Relaxed structures from a DFT study of S on As's site at the As core of the 30° Shockley partial in GaAs (F-43m)

They can include metastable forms and reference structures, such as a clean host or a free molecule. Learned potentials proposed many of the starting structures, and made any amorphous part.

The defect in the dipole's cell (As287Ga288S, net moment 1 μB), relaxed in r2SCAN:
576
Lattice="21.4436 -19.6645 0.9696 20.3312 19.6645 -0.8532 0 0 16.0337" pbc="T T T"
As 12.496 9.405 -0.362
Ga 28.737 10.245 -0.284
As 17.192 6.125 -0.186
As 24.157 6.128 -0.152
Ga 19.513 6.937 -0.152
Ga 26.464 6.947 -0.205
As 19.49 9.393 -0.164
As 26.437 9.404 -0.207
Ga 14.83 10.215 -0.234
Ga 21.806 10.208 -0.156
As 14.857 12.676 -0.206
Ga 17.249 3.671 -0.122
Ga 24.221 3.674 -0.099
As 21.811 12.664 -0.119
Ga 17.189 13.488 -0.131
Ga 24.12 13.486 -0.146
As 24.155 15.939 -0.069
Ga 15.162 0.387 0.046
Ga 22.028 0.401 0.041
As 17.254 15.944 -0.044
Ga 19.585 16.778 -0.015
As 12.881 -0.436 0.096
Ga 26.861 -2.859 0.234
Ga 12.976 -2.879 0.268
As 31.644 -3.586 0.394
Ga 10.717 -6.237 0.473
Ga 31.624 -6.068 0.494
S 10.72 -3.833 0.476
As 8.393 -6.97 0.602
Ga 6.116 -2.869 0.736
Ga 34 -2.807 0.861
As 6.208 -0.411 0.901
Ga 3.951 0.428 0.97
As 41.22 -0.423 1.104
Ga 38.932 0.412 1.163
As 4.228 2.877 1.208
As 34.161 -0.365 1.281
Ga 6.592 3.666 1.274
As 6.643 6.13 1.37
Ga 34.488 3.749 1.506
As 34.526 6.193 1.536
Ga 8.985 6.924 1.551
Ga 11.329 10.253 1.615
As 11.416 2.794 1.683
As 32.189 2.996 1.675
As 13.686 6.123 1.718
Ga 29.909 6.999 1.671
As 29.891 9.442 1.696
Ga 13.73 3.663 1.793
Ga 27.68 3.679 1.849
As 27.623 6.138 1.79
Ga 16.014 6.941 1.802
As 16.001 9.399 1.783
As 22.962 9.388 1.843
Ga 18.326 10.212 1.838
Ga 25.271 10.201 1.807
As 25.26 12.651 1.841
As 9.527 -0.614 1.916
As 18.429 2.855 1.905
As 25.383 2.856 1.908
Ga 20.743 3.669 1.916
As 20.679 6.121 1.86
Ga 22.992 6.935 1.852
As 18.342 12.669 1.875
Ga 20.661 13.489 1.895
As 23.22 -0.42 2.043
As 30.042 -0.409 1.953
Ga 25.521 0.403 2.006
As 20.715 15.944 1.98
Ga 23.031 16.781 1.963
As 16.265 -0.413 2.099
Ga 11.708 0.373 2.091
Ga 18.568 0.407 2.057
As 18.73 -16.788 2.21
Ga 21.043 -15.959 2.178
As 21.041 -3.686 2.184
Ga 16.384 -2.861 2.195
Ga 23.355 -2.871 2.188
As 21.108 -13.503 2.252
Ga 16.499 -12.67 2.311
Ga 23.429 -12.686 2.262
As 16.504 -10.219 2.333
As 23.452 -10.229 2.288
Ga 18.814 -9.406 2.289
Ga 25.777 -9.417 2.332
As 18.791 -6.953 2.269
As 25.769 -6.96 2.304
Ga 14.161 -6.156 2.343
Ga 21.103 -6.138 2.253
As 14.075 -3.704 2.288
As 28.052 -3.68 2.282
Ga 30.373 -2.822 2.319
Ga 28.095 -6.136 2.376
Ga 32.169 0.655 2.376
As 30.451 -10.262 2.481
Ga 11.867 -9.42 2.451
As 11.855 -6.959 2.485
As 32.794 -6.935 2.534
Ga 9.515 -2.927 2.521
Ga 7.228 -6.204 2.636
As 7.243 -3.767 2.684
Ga 35.136 -6.15 2.757
As 35.191 -3.692 2.844
Ga 37.548 -2.889 2.939
Ga 7.519 0.384 2.889
As 2.839 -0.421 2.974
Ga 0.554 0.42 3.035
As 37.788 -0.435 3.15
Ga 35.506 0.367 3.246
As 7.788 2.823 3.283
As 35.616 2.857 3.46
Ga 10.159 3.583 3.605
As 10.163 6.07 3.591
Ga 33.375 7 3.554
As 12.495 9.404 3.647
Ga 31.083 3.849 3.689
As 31.05 6.265 3.679
Ga 12.491 6.928 3.695
Ga 28.734 10.218 3.725
As 14.927 2.85 3.84
As 28.841 2.862 3.84
As 17.19 6.124 3.823
Ga 26.464 6.945 3.801
As 19.49 9.393 3.844
As 26.43 9.396 3.8
Ga 14.827 10.22 3.775
As 14.848 12.683 3.805
As 21.916 2.852 3.93
Ga 17.251 3.67 3.89
Ga 24.219 3.668 3.906
As 24.158 6.123 3.853
Ga 19.512 6.937 3.857
Ga 21.807 10.209 3.852
As 21.815 12.665 3.888
Ga 17.18 13.489 3.882
Ga 24.127 13.487 3.865
As 24.176 15.944 3.938
Ga 22.059 0.401 4.036
Ga 28.914 0.38 3.977
As 17.236 15.945 3.977
Ga 19.564 16.777 3.998
As 19.762 -0.417 4.053
As 26.628 -0.423 4.053
Ga 15.068 0.407 4.088
As 22.186 -16.783 4.175
Ga 17.578 -15.964 4.232
Ga 24.517 -15.956 4.186
As 17.559 -3.689 4.198
As 24.531 -3.693 4.215
Ga 19.867 -2.868 4.172
Ga 26.849 -2.867 4.25
As 12.753 -0.432 4.187
As 17.64 -13.505 4.298
As 24.586 -13.5 4.269
Ga 19.951 -12.685 4.264
Ga 26.921 -12.691 4.331
As 19.967 -10.228 4.29
As 26.953 -10.228 4.35
Ga 15.348 -9.411 4.346
Ga 22.284 -9.412 4.288
As 15.327 -6.961 4.334
As 22.267 -6.957 4.267
Ga 17.631 -6.139 4.272
Ga 24.588 -6.147 4.292
Ga 12.942 -2.873 4.305
As 13.043 -10.223 4.426
As 29.299 -6.935 4.406
As 31.66 -3.584 4.399
Ga 29.287 -9.41 4.457
Ga 10.674 -6.167 4.508
Ga 31.63 -6.067 4.499
As 10.661 -3.706 4.518
As 8.384 -7.001 4.615
Ga 6.159 -2.898 4.747
Ga 34.04 -2.844 4.855
As 6.347 -0.438 4.887
Ga 32.254 0.651 4.859
Ga 4.046 0.42 4.968
As 41.155 -0.422 5.131
Ga 38.866 0.415 5.204
As 4.241 2.876 5.211
As 34.376 -0.43 5.276
Ga 6.593 3.679 5.271
As 6.645 6.14 5.372
Ga 34.509 3.756 5.482
As 34.532 6.198 5.538
As 32.227 2.976 5.637
Ga 8.986 6.929 5.555
Ga 11.329 10.256 5.623
As 11.382 2.784 5.706
As 13.677 6.112 5.73
Ga 29.902 7.001 5.712
As 29.89 9.437 5.718
Ga 13.721 3.647 5.809
Ga 27.67 3.68 5.827
As 27.616 6.136 5.799
Ga 16.009 6.935 5.811
As 15.998 9.394 5.789
Ga 18.325 10.207 5.845
Ga 25.268 10.195 5.817
As 30.242 -0.351 5.947
As 18.441 2.857 5.911
As 25.375 2.853 5.917
Ga 20.751 3.671 5.924
As 20.682 6.123 5.867
Ga 22.994 6.933 5.857
As 22.96 9.385 5.852
As 25.256 12.644 5.855
As 18.342 12.664 5.88
Ga 20.662 13.486 5.9
Ga 18.603 0.409 6.037
Ga 25.483 0.4 6.043
As 20.716 15.942 5.98
Ga 23.03 16.782 5.962
As 16.317 -0.422 6.055
As 23.194 -0.424 6.067
As 18.715 -16.786 6.223
Ga 21.032 -15.956 6.189
As 21.034 -3.688 6.193
Ga 16.416 -2.872 6.204
Ga 23.347 -2.874 6.197
Ga 11.619 0.38 6.246
As 21.102 -13.5 6.262
Ga 16.504 -12.667 6.316
Ga 23.423 -12.678 6.272
As 16.503 -10.217 6.342
As 23.451 -10.222 6.297
Ga 18.812 -9.405 6.298
Ga 25.779 -9.409 6.342
As 18.788 -6.952 6.28
As 25.776 -6.95 6.312
Ga 14.165 -6.164 6.343
Ga 21.1 -6.14 6.264
As 14.126 -3.713 6.278
As 28.074 -3.66 6.286
Ga 30.401 -2.784 6.317
Ga 11.879 -9.455 6.446
As 11.875 -7.018 6.447
Ga 28.105 -6.122 6.382
As 30.451 -10.259 6.488
As 32.791 -6.933 6.545
Ga 7.225 -6.216 6.644
Ga 9.519 -3.008 6.628
As 7.225 -3.778 6.729
Ga 35.131 -6.147 6.776
As 35.176 -3.688 6.88
As 2.845 -0.417 6.94
Ga 37.527 -2.876 6.961
Ga 0.563 0.422 7.007
Ga 7.337 0.433 6.978
As 9.511 -0.615 7.249
As 37.702 -0.415 7.203
Ga 35.407 0.448 7.335
As 7.755 2.852 7.298
As 35.596 2.908 7.481
Ga 10.148 3.602 7.626
As 10.155 6.082 7.602
Ga 33.374 6.986 7.568
Ga 31.084 3.725 7.676
As 31.07 6.178 7.679
Ga 12.489 6.933 7.704
As 12.495 9.407 7.654
Ga 28.723 10.22 7.733
As 14.951 2.853 7.844
As 28.812 2.883 7.839
As 17.197 6.133 7.83
Ga 26.458 6.934 7.812
As 26.427 9.386 7.809
Ga 14.83 10.215 7.782
As 14.856 12.676 7.811
Ga 28.998 0.438 7.912
As 21.916 2.851 7.941
Ga 17.264 3.682 7.894
Ga 24.22 3.669 7.917
As 24.152 6.121 7.864
Ga 19.517 6.942 7.864
As 19.49 9.395 7.853
Ga 21.806 10.207 7.86
As 21.806 12.662 7.898
Ga 17.187 13.488 7.886
Ga 24.115 13.479 7.872
As 24.141 15.932 7.95
As 26.698 -0.411 8.031
As 17.252 15.944 7.974
Ga 19.583 16.778 8.005
As 12.972 -0.457 8.128
As 19.738 -0.417 8.072
Ga 15.218 0.415 8.056
Ga 22.036 0.399 8.057
As 22.188 -16.782 8.178
Ga 17.577 -15.957 8.248
Ga 24.517 -15.953 8.188
As 17.569 -3.689 8.219
As 24.536 -3.686 8.221
Ga 19.872 -2.868 8.188
As 17.636 -13.499 8.31
As 24.586 -13.498 8.272
Ga 19.949 -12.681 8.275
Ga 26.921 -12.694 8.338
As 19.967 -10.225 8.299
Ga 22.285 -9.409 8.298
As 15.32 -6.965 8.345
As 22.271 -6.954 8.275
Ga 17.625 -6.141 8.285
Ga 24.592 -6.141 8.299
Ga 12.989 -2.915 8.293
Ga 26.858 -2.86 8.25
As 13.034 -10.232 8.446
As 26.952 -10.23 8.358
Ga 15.341 -9.416 8.358
As 29.295 -6.935 8.416
As 31.643 -3.584 8.41
Ga 29.285 -9.409 8.465
Ga 10.729 -6.306 8.487
Ga 31.624 -6.066 8.51
As 10.761 -3.897 8.495
As 8.394 -7.011 8.618
Ga 6.102 -2.896 8.752
Ga 34 -2.806 8.878
As 6.139 -0.426 8.908
Ga 3.898 0.444 8.997
As 41.206 -0.423 9.126
Ga 38.922 0.413 9.182
As 4.219 2.886 9.226
As 34.162 -0.363 9.298
Ga 6.583 3.685 9.295
As 6.637 6.143 9.389
Ga 34.487 3.751 9.527
As 34.524 6.195 9.56
Ga 8.982 6.932 9.57
Ga 11.329 10.255 9.632
As 11.43 2.813 9.691
As 32.189 2.997 9.693
As 13.692 6.132 9.734
Ga 29.908 6.992 9.689
As 29.892 9.431 9.712
As 9.587 -0.62 9.791
Ga 13.748 3.676 9.808
As 27.621 6.132 9.808
Ga 16.02 6.947 9.819
As 16.003 9.403 9.8
Ga 25.272 10.202 9.822
As 18.438 2.858 9.921
As 25.382 2.854 9.926
Ga 20.749 3.672 9.933
Ga 27.679 3.676 9.866
As 20.682 6.124 9.877
Ga 22.994 6.936 9.869
As 22.963 9.389 9.86
Ga 18.328 10.214 9.855
As 18.342 12.671 9.893
As 25.265 12.653 9.856
Ga 20.661 13.489 9.913
As 30.042 -0.408 9.971
Ga 25.52 0.401 10.025
As 20.717 15.944 10.001
Ga 23.034 16.777 9.987
As 16.302 -0.417 10.105
As 23.22 -0.421 10.063
Ga 11.776 0.398 10.057
Ga 18.592 0.41 10.072
As 18.726 -16.787 10.228
Ga 21.038 -15.956 10.197
As 21.04 -3.686 10.205
Ga 16.419 -2.868 10.221
Ga 23.354 -2.872 10.207
As 21.105 -13.501 10.27
Ga 16.498 -12.669 10.331
Ga 23.425 -12.683 10.281
As 23.449 -10.227 10.306
Ga 18.812 -9.406 10.308
As 18.79 -6.953 10.289
As 25.767 -6.958 10.322
Ga 21.103 -6.138 10.272
As 14.129 -3.712 10.303
As 28.05 -3.679 10.299
Ga 30.372 -2.821 10.336
As 16.502 -10.219 10.353
Ga 25.775 -9.415 10.351
Ga 14.164 -6.163 10.358
Ga 28.093 -6.135 10.393
Ga 9.559 -3.007 10.431
Ga 32.169 0.655 10.394
As 30.45 -10.256 10.498
Ga 11.879 -9.453 10.479
As 11.873 -7.014 10.5
As 32.794 -6.933 10.551
Ga 7.235 -6.2 10.634
As 7.257 -3.757 10.699
Ga 35.136 -6.149 10.774
Ga 7.497 0.409 10.793
As 35.191 -3.691 10.861
Ga 37.547 -2.889 10.958
As 2.817 -0.423 10.998
Ga 0.537 0.422 11.056
As 37.786 -0.435 11.171
Ga 35.504 0.367 11.266
As 7.802 2.826 11.285
As 35.615 2.857 11.48
Ga 10.176 3.594 11.62
As 10.165 6.077 11.604
Ga 33.375 7.001 11.586
Ga 31.083 3.849 11.708
As 31.049 6.265 11.699
Ga 12.495 6.933 11.713
As 12.496 9.408 11.664
Ga 28.735 10.221 11.734
As 17.194 6.129 11.84
Ga 26.464 6.946 11.817
As 26.432 9.398 11.816
Ga 14.829 10.222 11.792
As 14.849 12.684 11.823
As 14.937 2.857 11.854
As 21.917 2.853 11.949
As 28.841 2.862 11.859
Ga 17.258 3.675 11.905
Ga 24.219 3.67 11.924
As 24.159 6.124 11.871
Ga 19.515 6.941 11.873
As 19.494 9.396 11.861
Ga 21.811 10.212 11.869
As 21.82 12.669 11.904
Ga 17.181 13.49 11.9
Ga 24.133 13.491 11.876
Ga 28.913 0.38 11.996
As 17.237 15.945 11.994
As 24.199 15.947 11.959
Ga 19.566 16.777 12.018
As 12.795 -0.436 12.141
As 19.764 -0.417 12.078
As 26.628 -0.422 12.072
Ga 15.096 0.413 12.072
Ga 22.06 0.402 12.057
As 22.182 -16.782 12.193
Ga 24.513 -15.953 12.208
As 17.569 -3.689 12.233
As 24.53 -3.693 12.235
Ga 19.874 -2.867 12.2
Ga 17.577 -15.964 12.251
As 17.639 -13.504 12.317
As 24.584 -13.498 12.288
Ga 19.95 -12.684 12.283
As 19.966 -10.227 12.309
Ga 22.283 -9.411 12.307
As 22.267 -6.957 12.286
Ga 17.633 -6.14 12.294
Ga 24.588 -6.146 12.311
Ga 12.954 -2.881 12.283
Ga 26.849 -2.867 12.268
Ga 26.919 -12.69 12.355
As 26.952 -10.227 12.369
Ga 15.349 -9.411 12.369
As 15.328 -6.962 12.354
As 29.299 -6.935 12.424
As 31.659 -3.584 12.415
As 13.043 -10.222 12.468
Ga 29.286 -9.409 12.476
Ga 10.681 -6.166 12.481
Ga 31.63 -6.067 12.516
As 10.67 -3.706 12.502
As 8.388 -6.997 12.62
Ga 6.189 -2.892 12.756
As 6.385 -0.432 12.847
Ga 34.04 -2.845 12.872
Ga 32.253 0.65 12.878
Ga 4.071 0.415 12.958
As 41.154 -0.423 13.156
Ga 38.866 0.415 13.226
As 4.25 2.871 13.224
As 34.375 -0.431 13.295
Ga 6.605 3.663 13.292
As 6.65 6.128 13.387
Ga 34.509 3.754 13.503
As 34.534 6.196 13.563
Ga 8.99 6.925 13.574
Ga 11.329 10.255 13.64
As 11.399 2.802 13.707
As 32.227 2.976 13.656
As 13.684 6.118 13.746
Ga 29.903 7.009 13.729
As 29.889 9.45 13.734
Ga 13.728 3.656 13.823
Ga 27.671 3.685 13.845
As 27.618 6.142 13.816
Ga 16.012 6.939 13.828
As 16.001 9.398 13.806
Ga 25.273 10.2 13.832
As 18.437 2.857 13.93
As 25.376 2.856 13.935
Ga 20.748 3.671 13.942
As 20.683 6.123 13.884
Ga 22.995 6.936 13.875
As 22.964 9.389 13.869
Ga 18.328 10.21 13.862
As 18.346 12.666 13.897
As 25.261 12.651 13.869
Ga 20.666 13.489 13.917
As 30.242 -0.351 13.965
As 20.725 15.944 13.996
Ga 23.042 16.784 13.976
As 16.294 -0.416 14.075
As 23.193 -0.423 14.089
Ga 11.603 0.38 14.126
Ga 18.589 0.408 14.057
Ga 25.483 0.402 14.062
As 18.716 -16.786 14.241
Ga 21.033 -15.957 14.209
As 21.037 -3.687 14.218
Ga 16.402 -2.863 14.227
Ga 23.35 -2.873 14.218
As 21.103 -13.501 14.28
Ga 16.505 -12.666 14.336
Ga 23.424 -12.679 14.292
As 23.452 -10.223 14.315
Ga 18.814 -9.405 14.318
As 18.789 -6.952 14.301
As 25.777 -6.95 14.33
Ga 21.101 -6.139 14.284
As 14.097 -3.709 14.291
As 28.075 -3.66 14.304
Ga 30.401 -2.785 14.335
As 16.505 -10.216 14.364
Ga 25.78 -9.41 14.361
Ga 14.169 -6.158 14.359
Ga 28.106 -6.122 14.4
As 30.452 -10.262 14.505
Ga 11.868 -9.421 14.477
As 11.859 -6.962 14.467
As 32.791 -6.933 14.562
Ga 7.228 -6.207 14.643
Ga 9.532 -2.95 14.564
Ga 35.131 -6.147 14.794
As 7.258 -3.771 14.757
As 35.176 -3.688 14.896
As 2.877 -0.417 14.946
Ga 37.527 -2.877 14.977
Ga 0.587 0.42 15.02
Ga 7.406 0.395 14.952
As 9.594 -0.606 15.067
As 37.703 -0.417 15.223
As 7.773 2.826 15.311
Ga 35.409 0.445 15.353
As 35.599 2.904 15.499
Ga 10.155 3.586 15.64
As 10.159 6.071 15.617
Ga 33.371 6.995 15.585
Ga 31.085 3.729 15.692
As 31.069 6.183 15.695
Ga 12.489 6.93 15.721
Ga 28.999 0.44 15.928
As 14.933 2.837 15.863
As 28.813 2.885 15.856
As 26.7 -0.41 16.048
As 21.915 2.853 15.959
As 19.726 -0.414 16.093
As 22.196 -16.784 16.193
Ga 24.527 -15.96 16.205
As 17.555 -3.684 16.238
As 24.54 -3.686 16.24
Ga 19.864 -2.865 16.207
Ga 17.579 -15.959 16.266
As 17.64 -13.501 16.328
As 24.591 -13.503 16.288
Ga 19.951 -12.683 16.293
As 19.971 -10.226 16.317
Ga 22.287 -9.41 16.316
As 22.273 -6.954 16.293
Ga 17.624 -6.137 16.302
Ga 24.594 -6.14 16.317
Ga 26.927 -12.702 16.355
As 26.954 -10.236 16.375
Ga 15.341 -9.411 16.376
As 15.316 -6.958 16.364
As 29.296 -6.938 16.433
As 13.03 -10.216 16.465
Ga 29.286 -9.413 16.482
